Relaxed structures from a DFT study of the etch step (*Ge)3GeF + HF(g) + HF(g) → (*Ge)2GeF2 + *GeH + HF(g) (HF breaking the Ge-Ge back bond, with a second HF as the proton's relay) on Ge(111), with one H on each top Ge atom

They can include metastable forms, forms that only their symmetry keeps from distorting, and reference structures, such as a clean host or a free molecule. Many lattices were held, and may come from another functional. Learned potentials proposed many of the starting structures, and made any amorphous part.

A slab (3 F, 54 Ge and 19 H atoms), relaxed in r2SCAN+rVV10 with the first 27 atoms held:
76
Lattice="11.9997 0 0 -5.9999 10.3921 0 0 0 27.5" pbc="T T F"
H 0 0 6
H 4 0 6
H 8 0 6
H -2 3.464 6
H 2 3.464 6
H 6 3.464 6
H -4 6.928 6
H 0 6.928 6
H 4 6.928 6
Ge 0 0 7.541
Ge 4 0 7.541
Ge 8 0 7.541
Ge -2 3.464 7.541
Ge 2 3.464 7.541
Ge 6 3.464 7.541
Ge -4 6.928 7.541
Ge 0 6.928 7.541
Ge 4 6.928 7.541
Ge 0 2.309 8.358
Ge 4 2.309 8.358
Ge 8 2.309 8.358
Ge -2 5.773 8.358
Ge 2 5.773 8.358
Ge 6 5.773 8.358
Ge -4 9.237 8.358
Ge 0 9.237 8.358
Ge 4 9.237 8.358
Ge -0.009 2.311 10.799
Ge 3.993 2.297 10.792
Ge 7.994 2.305 10.794
Ge -2.002 5.766 10.798
Ge 1.982 5.76 10.798
Ge 5.994 5.768 10.794
Ge -4.006 9.233 10.79
Ge -0.013 9.237 10.791
Ge 3.994 9.234 10.794
Ge 1.99 1.147 11.608
Ge 9.994 1.149 11.614
Ge 5.995 1.151 11.617
Ge 3.992 4.609 11.599
Ge 7.994 4.614 11.611
Ge -2.009 8.077 11.608
Ge 1.99 8.076 11.594
Ge 5.995 8.077 11.612
Ge -0.01 4.612 11.654
Ge 1.995 1.143 14.047
Ge 3.992 4.566 14.043
Ge -2.009 8.081 14.047
Ge 1.951 8.1 14.036
Ge 5.992 1.147 14.061
Ge 9.994 1.156 14.054
Ge -0.008 4.612 14.114
Ge 7.998 4.609 14.051
Ge 6.026 8.093 14.063
Ge 3.982 6.917 14.683
Ge 8 0.003 14.847
Ge 6.006 3.456 14.849
Ge 8.007 6.911 14.849
Ge -2.007 10.384 14.844
Ge 11.993 0.006 14.851
Ge 1.997 3.437 14.86
Ge 9.984 3.454 14.871
Ge -0.018 6.933 14.86
H 0.007 0.002 16.398
H 2.09 3.383 16.398
H 9.943 3.428 16.412
H 5.998 3.46 16.396
H -3.988 6.918 16.396
H -0.005 7.036 16.398
H -2.006 10.381 16.392
H 2 10.375 16.394
F 3.954 6.913 16.517
H 2.968 6.214 17.424
F 0.085 4.68 17.484
H 0.91 5.085 17.69
F 2.36 5.761 18.013

A slab (3 F, 54 Ge and 19 H atoms), relaxed in r2SCAN+rVV10 with the first 27 atoms held:
76
Lattice="11.9997 0 0 -5.9999 10.3921 0 0 0 27.5" pbc="T T F"
H 0 0 6
H 4 0 6
H 8 0 6
H -2 3.464 6
H 2 3.464 6
H 6 3.464 6
H -4 6.928 6
H 0 6.928 6
H 4 6.928 6
Ge 0 0 7.541
Ge 4 0 7.541
Ge 8 0 7.541
Ge -2 3.464 7.541
Ge 2 3.464 7.541
Ge 6 3.464 7.541
Ge -4 6.928 7.541
Ge 0 6.928 7.541
Ge 4 6.928 7.541
Ge 0 2.309 8.358
Ge 4 2.309 8.358
Ge 8 2.309 8.358
Ge -2 5.773 8.358
Ge 2 5.773 8.358
Ge 6 5.773 8.358
Ge -4 9.237 8.358
Ge 0 9.237 8.358
Ge 4 9.237 8.358
Ge 3.997 2.248 10.753
Ge -0.006 2.311 10.797
Ge 8.005 2.315 10.799
Ge -2.004 5.773 10.796
Ge 2.005 5.765 10.798
Ge 6.001 5.763 10.801
Ge -4.02 9.217 10.811
Ge 0.017 9.221 10.803
Ge 4.003 9.245 10.816
Ge 4.004 4.545 11.507
Ge 1.994 1.147 11.598
Ge 6.007 1.147 11.589
Ge 10 1.161 11.646
Ge 0 4.623 11.616
Ge 8.003 4.622 11.64
Ge -1.997 8.084 11.607
Ge 2.026 8.069 11.66
Ge 5.974 8.062 11.681
Ge 4.018 4.499 13.908
Ge 2.024 1.228 14.03
Ge 5.985 1.224 14.014
Ge -1.996 8.135 14.043
Ge 10.005 1.174 14.094
Ge -0.003 4.657 14.06
Ge 8.017 4.661 14.09
H 4.026 6.038 14.068
Ge 1.91 8.18 14.121
Ge 6.098 8.166 14.153
Ge 4.01 0.058 14.825
Ge 2.011 3.527 14.831
Ge 6.012 3.504 14.845
Ge 0.062 0.101 14.876
Ge 7.946 0.105 14.868
Ge -1.988 3.488 14.864
Ge -3.936 6.956 14.911
Ge -0.038 6.953 14.882
Ge 3.987 7.64 15.288
H 0.126 0.149 16.416
H 4.018 0.056 16.373
H 7.876 0.139 16.408
H 5.918 3.448 16.38
H -1.972 3.496 16.412
H 2.083 3.521 16.374
H -0.056 6.944 16.428
H -3.851 6.982 16.447
F 3.898 6.285 16.469
F 3.998 8.856 16.58
H 5.274 5.954 17.255
F 6.167 5.793 17.507

A slab (3 F, 54 Ge and 19 H atoms), relaxed in r2SCAN+rVV10 with the first 27 atoms held:
76
Lattice="11.9997 0 0 -5.9999 10.3921 0 0 0 27.5" pbc="T T F"
H 0 0 6
H 4 0 6
H 8 0 6
H -2 3.464 6
H 2 3.464 6
H 6 3.464 6
H -4 6.928 6
H 0 6.928 6
H 4 6.928 6
Ge 0 0 7.541
Ge 4 0 7.541
Ge 8 0 7.541
Ge -2 3.464 7.541
Ge 2 3.464 7.541
Ge 6 3.464 7.541
Ge -4 6.928 7.541
Ge 0 6.928 7.541
Ge 4 6.928 7.541
Ge 0 2.309 8.358
Ge 4 2.309 8.358
Ge 8 2.309 8.358
Ge -2 5.773 8.358
Ge 2 5.773 8.358
Ge 6 5.773 8.358
Ge -4 9.237 8.358
Ge 0 9.237 8.358
Ge 4 9.237 8.358
Ge -0.011 2.296 10.799
Ge 3.996 2.3 10.792
Ge 8.005 2.297 10.798
Ge -2.001 5.766 10.794
Ge 1.995 5.76 10.794
Ge 5.999 5.761 10.794
Ge -3.998 9.233 10.792
Ge -0.008 9.235 10.792
Ge 3.995 9.236 10.798
Ge 1.997 1.149 11.611
Ge 5.999 1.151 11.61
Ge -0.002 4.606 11.613
Ge 3.998 4.609 11.616
Ge 8.001 4.607 11.61
Ge -2 8.074 11.616
Ge 1.994 8.071 11.598
Ge 6 8.073 11.595
Ge 9.997 1.142 11.654
Ge 5.998 1.143 14.049
Ge 8.009 4.602 14.05
Ge 1.958 8.092 14.041
Ge 6.043 8.095 14.037
Ge 2.006 1.145 14.051
Ge 10 1.138 14.113
Ge -0.005 4.601 14.054
Ge 4.002 4.571 14.069
Ge -1.998 8.075 14.06
Ge 4.004 6.931 14.686
Ge 8.011 6.906 14.844
Ge -1.997 10.384 14.847
Ge 1.989 3.448 14.86
Ge 6.019 3.447 14.853
Ge 10.002 3.456 14.868
Ge -0.007 6.904 14.851
Ge -5.979 10.384 14.862
Ge 1.984 10.381 14.865
H 1.998 3.442 16.407
H 6.019 3.441 16.4
H -1.995 3.517 16.409
H 0.01 6.916 16.398
H 8.001 6.917 16.392
H -5.891 10.329 16.4
H 1.904 10.327 16.403
H -1.992 10.388 16.395
F 4.012 6.979 16.52
H 4.02 8.193 17.42
F 10.003 1.07 17.487
H 10.009 0.15 17.692
F 4.022 8.947 18.015

A slab (3 F, 54 Ge and 19 H atoms), relaxed in r2SCAN+rVV10 with the first 27 atoms held:
76
Lattice="11.9997 0 0 -5.9999 10.3921 0 0 0 27.5" pbc="T T F"
H 0 0 6
H 4 0 6
H 8 0 6
H -2 3.464 6
H 2 3.464 6
H 6 3.464 6
H -4 6.928 6
H 0 6.928 6
H 4 6.928 6
Ge 0 0 7.541
Ge 4 0 7.541
Ge 8 0 7.541
Ge -2 3.464 7.541
Ge 2 3.464 7.541
Ge 6 3.464 7.541
Ge -4 6.928 7.541
Ge 0 6.928 7.541
Ge 4 6.928 7.541
Ge 0 2.309 8.358
Ge 4 2.309 8.358
Ge 8 2.309 8.358
Ge -2 5.773 8.358
Ge 2 5.773 8.358
Ge 6 5.773 8.358
Ge -4 9.237 8.358
Ge 0 9.237 8.358
Ge 4 9.237 8.358
Ge 0.017 2.313 10.781
Ge 4.017 2.313 10.798
Ge 8.007 2.316 10.796
Ge -1.995 5.787 10.795
Ge 2.007 5.783 10.796
Ge 6.009 5.782 10.797
Ge -3.984 9.242 10.798
Ge 4.002 9.242 10.796
Ge -0.003 9.252 10.801
Ge 2.014 1.161 11.607
Ge 6.015 1.164 11.645
Ge 10.018 1.164 11.589
Ge 0.008 4.62 11.588
Ge 4.01 4.627 11.614
Ge 8.01 4.626 11.611
Ge -1.989 8.089 11.646
Ge 1.997 8.094 11.62
Ge 6.01 8.093 11.613
Ge 2.025 1.16 14.045
Ge 10.016 1.164 14.019
Ge 0.008 4.619 14.017
Ge 6.013 1.166 14.099
Ge 4.008 4.593 14.065
Ge 8.013 4.631 14.053
Ge -1.983 8.1 14.098
Ge 1.957 8.118 14.074
Ge 6.044 8.114 14.065
Ge 3.999 6.946 14.7
Ge 0.014 0.033 14.837
Ge -1.983 3.465 14.819
Ge 1.992 3.464 14.835
Ge 4.01 0.017 14.882
Ge 8.037 0.034 14.861
Ge 6.024 3.481 14.865
Ge -3.979 6.93 14.863
Ge -0.002 6.896 14.862
H 0.006 0.033 16.385
H 3.942 0.052 16.421
H 8.149 0.079 16.398
H -1.968 3.455 16.368
H 1.984 3.466 16.383
H 6.022 3.498 16.413
H 0.009 6.77 16.397
H 8.002 6.918 16.41
F 3.962 6.961 16.537
F 0.091 9.192 17.193
H 2.879 7.556 17.397
H 0.863 8.733 17.486
F 2.193 7.934 17.957

A slab (3 F, 54 Ge and 19 H atoms), relaxed in r2SCAN+rVV10 with the first 27 atoms held:
76
Lattice="11.9997 0 0 -5.9999 10.3921 0 0 0 27.5" pbc="T T F"
H 0 0 6
H 4 0 6
H 8 0 6
H -2 3.464 6
H 2 3.464 6
H 6 3.464 6
H -4 6.928 6
H 0 6.928 6
H 4 6.928 6
Ge 0 0 7.541
Ge 4 0 7.541
Ge 8 0 7.541
Ge -2 3.464 7.541
Ge 2 3.464 7.541
Ge 6 3.464 7.541
Ge -4 6.928 7.541
Ge 0 6.928 7.541
Ge 4 6.928 7.541
Ge 0 2.309 8.358
Ge 4 2.309 8.358
Ge 8 2.309 8.358
Ge -2 5.773 8.358
Ge 2 5.773 8.358
Ge 6 5.773 8.358
Ge -4 9.237 8.358
Ge 0 9.237 8.358
Ge 4 9.237 8.358
Ge -0.005 2.307 10.796
Ge 3.995 2.3 10.793
Ge 7.995 2.309 10.795
Ge -1.999 5.771 10.802
Ge 1.988 5.764 10.799
Ge 5.996 5.767 10.796
Ge -3.997 9.231 10.794
Ge -0.013 9.231 10.797
Ge 3.986 9.229 10.785
Ge 1.996 1.148 11.611
Ge 5.998 1.149 11.611
Ge 9.994 1.143 11.592
Ge -0.007 4.61 11.642
Ge 3.995 4.61 11.609
Ge 8.001 4.617 11.624
Ge -2.005 8.074 11.643
Ge 1.99 8.075 11.608
Ge 5.993 8.082 11.586
Ge 10.001 1.135 14.022
Ge 6.018 8.089 14.017
Ge 1.997 1.143 14.052
Ge 6.001 1.127 14.057
Ge -0.005 4.613 14.093
Ge 3.986 4.592 14.056
Ge 8.027 4.622 14.074
Ge -2.003 8.069 14.096
Ge 1.963 8.079 14.051
Ge 4.002 6.93 14.738
Ge 6.011 3.453 14.797
Ge 2.012 10.382 14.838
Ge 5.996 10.382 14.829
Ge 1.994 3.443 14.857
Ge 10.009 3.42 14.851
Ge -0.004 6.917 14.889
Ge 7.981 6.932 14.86
Ge -2.006 10.385 14.855
H 4 0.016 16.404
H 8.02 0.001 16.386
H 10.005 3.311 16.39
H 2.022 3.432 16.404
H 5.989 3.443 16.371
H 0.069 6.959 16.426
H 7.884 6.983 16.398
H 5.988 10.37 16.377
F 4.042 6.928 16.51
H 7.137 4.129 17.276
F -2.027 5.729 17.294
H -2.81 5.276 17.54
F 7.764 4.425 17.913

A slab (3 F, 54 Ge and 19 H atoms), relaxed in r2SCAN+rVV10 with the first 27 atoms held:
76
Lattice="11.9997 0 0 -5.9999 10.3921 0 0 0 27.5" pbc="T T F"
H 0 0 6
H 4 0 6
H 8 0 6
H -2 3.464 6
H 2 3.464 6
H 6 3.464 6
H -4 6.928 6
H 0 6.928 6
H 4 6.928 6
Ge 0 0 7.541
Ge 4 0 7.541
Ge 8 0 7.541
Ge -2 3.464 7.541
Ge 2 3.464 7.541
Ge 6 3.464 7.541
Ge -4 6.928 7.541
Ge 0 6.928 7.541
Ge 4 6.928 7.541
Ge 0 2.309 8.358
Ge 4 2.309 8.358
Ge 8 2.309 8.358
Ge -2 5.773 8.358
Ge 2 5.773 8.358
Ge 6 5.773 8.358
Ge -4 9.237 8.358
Ge 0 9.237 8.358
Ge 4 9.237 8.358
Ge 0.005 2.305 10.796
Ge 3.999 2.297 10.802
Ge 7.993 2.305 10.796
Ge -2 5.778 10.782
Ge 2.003 5.772 10.796
Ge 5.997 5.773 10.795
Ge -3.999 9.248 10.798
Ge -0.003 9.248 10.798
Ge 3.999 9.239 10.795
Ge 2 1.156 11.65
Ge 10 1.155 11.61
Ge -0.003 4.619 11.59
Ge 4.002 4.607 11.617
Ge 8.006 4.62 11.588
Ge -2 8.083 11.603
Ge 1.999 8.083 11.611
Ge 6.001 8.083 11.611
Ge 6 1.156 11.65
Ge -0.001 4.619 14.021
Ge 8.014 4.621 14.017
Ge -1.999 8.096 14.04
Ge 2.003 1.155 14.103
Ge 5.998 1.155 14.104
Ge 10.001 1.152 14.051
Ge 4.008 4.557 14.07
Ge 1.967 8.096 14.061
Ge 6.037 8.096 14.062
Ge 4.003 6.908 14.696
Ge -1.993 3.467 14.82
Ge -3.975 6.914 14.835
Ge -0.018 6.915 14.833
Ge 8.009 0.004 14.863
Ge 11.994 0.004 14.865
Ge 1.971 3.471 14.861
Ge 6.049 3.472 14.862
Ge -1.998 10.383 14.883
H -1.993 3.482 16.369
H 1.879 3.54 16.398
H 6.154 3.543 16.398
H -3.973 6.903 16.383
H -0.014 6.905 16.382
H -1.995 10.294 16.421
H 2.032 10.379 16.41
H 5.979 10.379 16.412
F 4.006 6.864 16.532
F 4.029 2.379 17.18
H 4.028 5.614 17.376
H 4.031 3.277 17.472
F 4.04 4.832 17.935
